Relaxed surfaces of Sr3Ge4Ga2O14 (P321)

Miller indices refer to the conventional cell with roughly a = 8.3 Å, c = 5.0 Å. A slab's termination, or an adsorbate's site, needn't be the most stable one. Unless it was free, the lattice is the bulk crystal's, which may come from another functional.

A (10-11) slab (6 Ga, 12 Ge, 42 O and 9 Sr atoms), relaxed in PBEsol with the first 28 atoms held:
69
Lattice="8.3148 0 0 4.1574 8.7429 0 0 0 27.5091" pbc="T T F"
Sr 6.534 0.271 11.577
O 8.153 2.225 11.641
O 5.241 2.796 11.784
Ge 6.297 4.218 11.869
O 5.241 5.641 11.955
O 8.153 6.211 12.097
Sr 6.534 8.165 12.162
O 2.509 1.991 12.338
Ge 9.324 2.779 12.86
Ga 4.157 2.211 13.187
O 4.157 8.035 13.18
O 9.706 4.458 13.304
O 4.722 0.445 13.403
O 7.086 4.227 13.464
Sr 3.562 5.624 13.911
Ge 8.315 5.624 13.911
O 8.879 2.061 14.42
O 7.086 7.021 14.359
O 9.706 6.79 14.518
Ga 8.315 0.294 14.635
O 4.157 3.213 14.643
Ge 9.324 8.469 14.962
O 6.667 0.515 15.484
Sr 6.534 3.083 15.661
O 8.153 5.037 15.725
O 5.241 5.608 15.868
Ge 6.297 7.03 15.953
O 5.241 8.453 16.039
O 5.68 0.169 7.597
O 4.926 2.931 7.792
O 6.655 7.914 7.83
O 7.642 3.015 7.927
Ge 6.213 1.831 8.044
Sr 6.277 5.113 8.038
Ga 8.474 8.119 8.503
O 1.342 1.787 9.11
O 4.26 5.217 9.134
Ge 1.825 0.116 9.168
O 8.622 6.419 9.187
O 6.851 1.474 9.67
Sr 3.483 3.026 9.703
Ge 8.2 2.791 9.773
O 3.485 0.333 9.96
O 9.594 4.045 10.286
O 7.044 4.249 10.269
O 4.906 8.019 10.288
Ga 4.178 6.29 10.508
Ge 9.222 5.734 10.702
O 10.756 6.543 11.189
O 4.001 0.419 16.158
Sr 2.347 2.48 16.335
O 2.494 4.997 16.576
Ge 9.22 5.715 17.04
O 7.406 6.938 17.297
Ga 4.169 5.192 17.469
O 9.837 7.384 17.466
O 8.613 2.174 17.641
O 6.272 4.018 17.797
Ge 8.488 8.554 17.889
Sr 11.945 8.664 17.948
O 5.589 1.162 18.271
O 3.81 3.468 18.376
O 4.55 6.544 18.595
Ga 7.935 3.455 18.666
O 8.781 5.083 18.677
Ge 5.383 2.834 18.84
O 7.507 8.59 19.291
Sr 6.673 6.34 19.5
O 6.659 3.074 20.088

A (10-10) slab (8 Ga, 16 Ge, 56 O and 12 Sr atoms), relaxed in PBEsol:
92
Lattice="8.3148 0 0 0 9.9167 0 0 0 29.0476" pbc="T T F"
O 6.951 2.18 7.343
O 3.806 2.827 7.414
O 4.068 8.194 7.407
Sr 5.448 0.14 7.62
Sr 5.634 4.141 7.632
Ga 8.17 1.476 8.416
O 1.662 6.857 8.395
O 7.873 9.459 8.406
Ga 0.252 7.866 8.732
O 1.613 1.425 8.807
Ge 3.319 7.491 8.769
Ge 3.078 2.373 8.905
O 4.274 5.988 9.167
O 4.294 1.14 9.447
O 7.518 6.753 9.77
O 5.544 3.797 9.995
O 5.474 8.781 9.958
O 2.778 3.729 10.072
O 2.832 8.646 10.136
O 7.678 1.931 10.202
Ge 4.143 4.923 10.7
Ge 6.244 7.463 10.841
Ge 4.165 9.852 10.847
Ge 6.215 2.5 11.027
Sr 0.63 4.778 11.09
Sr 0.676 0.054 11.197
O 2.755 6.014 11.435
O 2.797 1.046 11.613
O 5.422 6.09 11.609
O 5.432 1.101 11.784
O 7.23 8.289 12.081
O 7.077 3.388 12.32
O 4.304 3.756 12.27
O 4.341 8.682 12.34
Ge 3.175 7.354 12.524
Ge 3.173 2.441 12.628
O 1.641 3.302 12.971
O 1.687 8.245 12.969
O 0.044 5.666 13.312
Ga 0.037 7.434 13.306
O 0.022 0.772 13.435
Ga 8.297 2.545 13.446
Sr 5.894 4.958 13.908
O 3.68 6.474 13.99
Sr 5.952 9.882 13.952
O 3.642 1.633 14.138
O 7.799 8.236 14.886
O 7.838 3.395 15.033
Sr 1.737 4.911 15.116
Sr 1.794 9.904 15.071
Ga 4.14 7.324 15.577
O 4.179 9.096 15.589
Ga 4.194 2.435 15.718
O 4.202 4.203 15.712
O 5.845 1.624 16.055
O 5.799 6.567 16.053
Ge 7.331 7.428 16.396
Ge 7.332 2.515 16.5
O 0.183 1.186 16.683
O 2.92 6.481 16.703
O 0.146 6.112 16.753
O 3.072 1.58 16.942
O 1.274 8.768 17.24
O 1.265 3.779 17.415
O 6.954 8.822 17.41
O 6.912 3.855 17.589
Sr 4.833 9.815 17.826
Sr 4.788 5.091 17.934
Ge 2.058 7.368 17.997
Ge 0.007 0.017 18.176
Ge 2.086 2.406 18.182
Ge 8.3 4.946 18.323
O 3.521 7.938 18.822
O 6.99 1.222 18.888
O 1.387 6.072 19.028
O 6.936 6.14 18.951
O 1.317 1.088 19.065
O 3.361 3.116 19.254
O 0.136 8.728 19.577
O 0.117 3.881 19.856
Ge 7.236 7.496 20.119
O 5.771 8.443 20.217
Ga 4.409 2.003 20.292
Ge 7.476 2.377 20.255
O 3.715 0.409 20.618
O 5.819 3.012 20.629
Ga 4.012 8.393 20.607
Sr 1.477 5.728 21.392
Sr 1.291 9.729 21.404
O 8.225 1.675 21.616
O 7.964 7.042 21.61
O 2.794 7.689 21.68

A (10-11) slab (6 Ga, 12 Ge, 42 O and 9 Sr atoms), relaxed in PBEsol with the first 26 atoms held:
69
Lattice="8.3148 0 0 4.1574 8.7429 0 0 0 27.4751" pbc="T T F"
O 10.824 6.445 11.607
Sr 6.534 0.271 11.784
O 8.153 2.225 11.848
O 5.241 2.796 11.991
Ge 6.297 4.218 12.076
O 5.241 5.641 12.162
O 8.153 6.211 12.304
Sr 6.534 8.165 12.368
O 2.509 1.991 12.545
Ge 9.324 2.779 13.067
Ga 4.157 2.211 13.394
O 4.157 8.035 13.387
O 9.706 4.458 13.511
O 4.722 0.445 13.609
O 7.086 4.227 13.67
Sr 3.562 5.624 14.118
Ge 8.315 5.624 14.118
O 8.879 2.061 14.627
O 7.086 7.021 14.566
O 9.706 6.79 14.725
Ga 8.315 0.294 14.842
O 4.157 3.213 14.849
Ge 9.324 8.469 15.169
O 6.667 0.515 15.691
Sr 6.534 3.083 15.868
O 8.153 5.037 15.932
O 8.018 0.122 7.745
Sr 10.907 6.757 7.949
O 5.262 2.739 7.956
O 9.622 8.742 7.953
Ge 6.542 1.544 8.191
O 7.896 3.031 8.21
Sr 6.36 4.907 8.324
O 6.563 7.858 8.337
Ge 1.02 0.066 8.947
Ga 8.256 8.205 9.124
O 4.108 5.324 9.188
O 8.928 6.421 9.41
O 1.476 1.655 9.543
O 6.983 1.462 9.897
Sr 3.65 2.696 9.975
Ge 8.329 2.782 10.019
O 4.673 7.971 10.45
O 9.705 4.022 10.532
O 7.105 4.281 10.509
O 4.066 0.343 10.669
Ga 4.163 6.218 10.764
Ge 9.296 5.687 11.024
O 5.177 5.644 16.141
Ge 6.266 7.033 16.18
O 5.28 8.53 16.227
O 4.011 0.407 16.316
Sr 2.334 2.285 16.526
O 2.439 4.671 16.937
Ge 9.217 5.455 17.321
O 9.615 7.17 17.522
O 8.142 2.231 17.747
O 4.806 3.311 17.698
Ga 4.144 5.108 17.69
O 6.993 7.246 17.811
Ge 8.345 8.443 17.986
Sr 11.997 8.451 18.199
O 5.671 0.541 18.732
O 3.341 1.236 18.841
O 8.455 4.935 18.837
O 4.12 6.337 18.903
Ge 4.938 2.135 19.014
Ga 7.573 3.378 18.975
O 6.142 2.937 20.054

A (11-21) slab (8 Ga, 16 Ge, 56 O and 12 Sr atoms), relaxed in PBEsol with the first 37 atoms held:
92
Lattice="9.681 0 0 -1.0312 9.6259 0 0 0 28.2732" pbc="T T F"
O 8.055 4.141 11.856
O 6.885 9.003 11.893
Ga 3.836 0.678 12.021
Ga 0.212 3.827 11.953
Sr 7.12 1.766 12.215
O 5.534 5.238 12.206
Sr 0.997 7.268 12.215
O 0.274 1.985 12.254
O 8.219 6.883 12.71
Ge 7.215 5.415 12.76
Ge 4.616 7.751 12.76
O 4.158 9.45 12.983
Sr 3.549 3.95 13.124
O 1.117 4.834 13.089
O 3.26 6.77 13.347
O 2.843 1.484 13.381
O -0.273 9.128 13.384
Ge 1.105 1.23 13.627
Ge 7.619 8.478 13.58
O 5.969 7.564 13.9
O 5.471 2.497 14.072
O 8.189 0.603 14.202
O 7.283 4.962 14.474
O 0.913 6.967 15.042
O 0.774 2.204 15.078
Ga 2.751 6.653 15.139
Ga 6.376 3.504 15.207
Sr 4.568 0.468 15.401
Sr -0.021 4.592 15.401
O 2.813 4.811 15.44
O 8.074 8.064 15.392
O 2.108 0.083 15.896
Ge 8.186 0.951 15.946
Ge 0.074 8.241 15.946
O 7.729 2.65 16.169
Sr 6.089 6.776 16.31
O 3.656 7.66 16.274
O 8.98 6.115 7.793
O 1.035 8.955 8.147
O 5.185 1.428 8.592
Ga 0.13 7.46 8.571
O 3.809 5.91 8.91
Ga 6.909 1.014 8.968
O 2.905 3.167 9.015
Sr 3.146 8.334 9.036
O 5.911 8.855 9.141
Sr 8.139 4.493 9.171
Sr 1.117 1.012 9.61
O 8.227 1.97 9.582
Ge 4.525 2.782 9.573
O 5.696 4.088 9.632
Ge 2.3 4.937 9.676
O 1.404 6.527 9.793
O 8.721 8.363 9.941
O 6.702 6.367 10.13
O 0.769 3.956 10.168
Ge 7.043 8.096 10.31
Ge 4.947 5.677 10.376
O 4.534 7.449 11.046
O 1.811 9.315 10.951
O 3.388 4.847 11.081
O 4.714 2.122 11.252
O 5.429 4.321 16.583
O 5.788 9.621 16.559
Ge 1.383 1.654 16.778
O 3.499 2.306 16.823
Ge 3.699 4.12 16.752
O 9.485 0.805 17.164
O 1.221 3.423 17.433
O 8.022 5.407 17.376
O 0.111 7.888 17.726
O 3.445 5.093 18.192
O 4.542 0.111 18.366
Ga 5.38 9.47 18.376
Sr 2.624 7.391 18.481
O 2.003 1.139 18.577
Ge 3.691 1.611 18.567
Sr 7.371 3.25 18.581
Ga 8.855 6.451 18.551
O 5.285 7.618 18.558
Ge 1.058 3.923 19.24
O 0.742 5.675 19.224
O 7.355 0.914 19.392
O 4.703 2.774 19.368
Sr 9.552 0.423 19.638
O 5.965 4.852 19.633
O -0.199 2.885 19.797
Ge 4.103 4.535 19.805
Ge 5.938 6.615 19.875
O 7.65 7.2 19.911
O 2.51 3.804 20.309
O 4.219 6.244 20.599

A (02-21) slab (8 Ga, 16 Ge, 56 O and 12 Sr atoms), relaxed in PBEsol with the first 39 atoms held:
92
Lattice="8.3148 0 0 -4.1574 12.2553 0 0 0 26.8262" pbc="T T F"
O -2.509 10.555 11.361
O 3.593 0.379 11.483
O 4.157 3.221 11.597
O 0.162 9.852 11.577
Ga 4.157 11.398 11.602
Sr 1.781 2.199 11.702
Ge -1.009 4.991 12.076
O 3.074 6.068 12.086
Ge 0 8.024 12.119
Sr 4.752 8.024 12.119
O 3.074 9.981 12.152
Ge -1.009 11.057 12.162
Sr 5.939 1.594 12.536
O 0 0.573 12.641
Ga 4.157 4.651 12.636
O 0.162 6.196 12.661
O -0.564 3.415 12.755
O 5.805 5.494 12.877
O -1.391 8.602 13.299
O 1.229 8.437 13.527
Ge 2.018 10.03 13.576
O 1.229 11.624 13.625
O -1.391 11.459 13.852
O 1.648 2.312 14.274
O 3.593 4.391 14.396
O 4.32 1.609 14.491
Ga 0 3.155 14.516
O 4.157 7.233 14.511
Sr 1.781 6.212 14.615
Ge -1.009 9.004 14.99
O 3.074 10.08 15
Sr -3.562 12.037 15.032
Ge 0 12.037 15.032
O 7.231 1.737 15.065
Ge 3.148 2.814 15.075
Sr 5.939 5.606 15.449
Ga 4.157 8.663 15.549
O 0 4.585 15.554
O 0.162 10.208 15.574
O 0.483 0.736 7.728
O 1.306 3.727 7.936
Ge 1.518 2.053 8.333
O 7.059 2.963 8.368
O -0.833 8.681 8.471
O 0.041 5.924 8.632
O 5.663 6.348 8.551
Ga 4.125 7.239 8.749
Sr -2.489 10.48 8.706
O -0.226 11.305 8.741
O 3.173 1.911 8.878
O 3.837 8.94 8.886
Ge 7.426 1.169 9.111
Ge -0.067 4.194 9.131
Ge -1.138 7.137 9.145
Sr 4.844 3.811 9.286
O 3.096 5.871 9.304
Sr 1.405 9.691 9.339
Ga 4.16 0.51 9.674
O 3.538 11.724 9.801
O 5.799 1.351 9.901
O 0.492 2.037 9.892
O -1.434 4.539 10.427
O 1.133 4.465 10.635
Ge 1.977 6.011 10.683
O 1.266 7.636 10.729
O -1.413 7.439 10.929
O -0.597 7.454 15.672
O -2.542 9.583 15.786
O 2.768 0.396 16.276
O 5.418 0.186 16.438
Ge 6.147 1.793 16.466
O 5.285 3.328 16.461
O 2.55 3.208 16.705
O 4.065 5.429 16.741
O 1.5 6.453 17.266
O 3.774 8.151 17.501
Ga -0.279 7.168 17.555
Ge 3.94 3.831 17.71
Ge 3.165 6.484 17.798
Sr 1.443 10.34 17.757
O 7.235 1.963 17.874
Sr 0.397 4.133 17.857
O -1.285 5.745 17.907
Ge 3.129 0.841 18.038
O 3.928 11.187 17.977
Ga 0.045 0.616 18.308
Sr -2.259 9.84 18.296
O -0.203 8.755 18.356
O 4.192 2.21 18.537
O 1.564 1.448 18.713
O -0.581 11.573 18.713
O 3.22 5.026 18.979
